Relaxed crystal structures

Zn3AlO4 (I-42m), relaxed in r2SCAN:
{"group": "I-42m", "cell": {"a": 4.563, "c": 9.069}, "sites": [["Zn", "2a", 0, 0, 0], ["Zn", "4d", 0, 0.5, 0.25], ["Al", "2b", 0, 0, 0.5], ["O", "8i", 0.2262, 0.2262, 0.3851]]}

Cd3GaO4 (I-42m), relaxed in r2SCAN:
{"group": "I-42m", "cell": {"a": 4.96, "c": 9.829}, "sites": [["Cd", "2a", 0, 0, 0], ["Cd", "4d", 0, 0.5, 0.25], ["Ga", "2b", 0, 0, 0.5], ["O", "8i", 0.2184, 0.2184, 0.3894]]}

Zn3InO4 (I-42m), relaxed in r2SCAN:
{"group": "I-42m", "cell": {"a": 4.717, "c": 9.404}, "sites": [["Zn", "2a", 0, 0, 0], ["Zn", "4d", 0, 0.5, 0.25], ["In", "2b", 0, 0, 0.5], ["O", "8i", 0.2621, 0.2621, 0.3695]]}

Cd3InO4 (I-42m), relaxed in r2SCAN:
{"group": "I-42m", "cell": {"a": 5.088, "c": 10.101}, "sites": [["Cd", "2a", 0, 0, 0], ["Cd", "4d", 0, 0.5, 0.25], ["In", "2b", 0, 0, 0.5], ["O", "8i", 0.2382, 0.2382, 0.3803]]}

Cd3AlO4 (I-42m), relaxed in r2SCAN:
{"group": "I-42m", "cell": {"a": 4.916, "c": 9.667}, "sites": [["Cd", "2a", 0, 0, 0], ["Cd", "4d", 0, 0.5, 0.25], ["Al", "2b", 0, 0, 0.5], ["O", "8i", 0.2096, 0.2096, 0.3933]]}
